Relaxed structures from a DFT study of the aqueous cleavage of the Si-O bond of SiH3-OSiH3 (a cluster model of hydrogen silsesquioxane) by water (helped by H3PO4); 3 further explicit waters

They can include metastable forms and fragments. Learned potentials proposed many of the starting structures.

The reactants' complex (17 H, 9 O, 1 P and 2 Si atoms, singlet), relaxed in B3LYP-D4 in a continuum of water:
29
pbc="F F F"
Si -2.563 0.691 -0.866
O -1.443 -0.241 -1.671
Si -0.503 -0.165 -3.039
O -1.779 -2.035 2.374
O 0.166 0.844 1.197
P 1.175 -0.164 1.855
O 0.376 -0.789 3.048
O 1.473 -1.298 0.797
O 2.455 0.434 2.313
O -0.719 -2.447 -0.124
O 3.643 2.295 0.699
O 1.193 2.55 -0.437
H -2.853 0.022 0.418
H -3.794 0.772 -1.689
H -2.023 2.051 -0.651
H 0.336 1.057 -2.996
H 0.347 -1.375 -3.045
H -1.371 -0.131 -4.239
H -1.536 -2.273 1.448
H -2.525 -1.421 2.288
H 0.555 1.49 0.505
H -0.5 -1.263 2.813
H 0.669 -1.772 0.421
H -0.668 -3.289 -0.603
H -1.066 -1.784 -0.759
H 4.317 1.859 0.155
H 3.302 1.59 1.303
H 1.191 2.271 -1.365
H 2.144 2.523 -0.15

The products' complex (17 H, 9 O, 1 P and 2 Si atoms, singlet), relaxed in B3LYP-D4 in a continuum of water:
29
pbc="F F F"
Si -1.971 0.787 2.489
O -1.305 0.634 0.971
Si -0.469 4.079 -0.74
O 1.205 -3.1 1.629
O 0.895 -0.67 0.371
P 1.231 -0.66 -1.092
O 1.445 0.79 -1.655
O 0.125 -1.376 -1.949
O 2.567 -1.358 -1.466
O 2.919 -3.645 -0.399
O -2.289 -0.708 -1.267
O -0.447 2.419 -0.86
H -3.178 1.626 2.323
H -1.013 1.441 3.414
H -2.34 -0.545 3.028
H 0.347 4.574 -1.869
H 0.113 4.519 0.552
H -1.859 4.586 -0.845
H 0.998 -2.216 1.243
H 0.374 -3.597 1.587
H -0.457 0.109 0.849
H 3.818 -3.755 -0.051
H -0.836 -1.126 -1.711
H 2.329 -3.575 0.399
H 2.734 -2.291 -1.049
H 0.737 1.456 -1.383
H -2.118 -0.169 -0.462
H -0.87 1.867 -0.152
H -2.684 -0.095 -1.907

An intermediate (17 H, 9 O, 1 P and 2 Si atoms, singlet), relaxed in B3LYP-D4 in a continuum of water:
29
pbc="F F F"
Si -3.221 -0.865 -2.909
O -1.87 -1.087 -1.939
Si -0.284 0.108 -1.573
O 1.418 2.31 2.608
O 2.656 -1.621 2.661
P 1.585 -1.193 1.533
O 0.804 -2.391 1.085
O 0.556 -0.218 2.265
O 2.403 -0.428 0.525
O -1.547 -2.826 -0.116
O 0.845 3.315 0.089
O 1.253 1.084 -1.18
H -4.061 -2.075 -2.781
H -2.754 -0.677 -4.299
H -3.956 0.338 -2.456
H -0.878 0.326 -0.245
H 0.536 -1.077 -1.86
H -0.718 0.985 -2.675
H 2.368 2.345 2.805
H 0.99 2.76 3.355
H 2.284 -2.19 3.357
H -0.683 -2.634 0.348
H 0.897 0.704 2.424
H -1.829 -1.836 -1.224
H -2.229 -2.764 0.571
H 1.465 4.028 -0.132
H 1.063 3.053 1.015
H 1.797 0.533 -0.504
H 1.111 1.993 -0.746
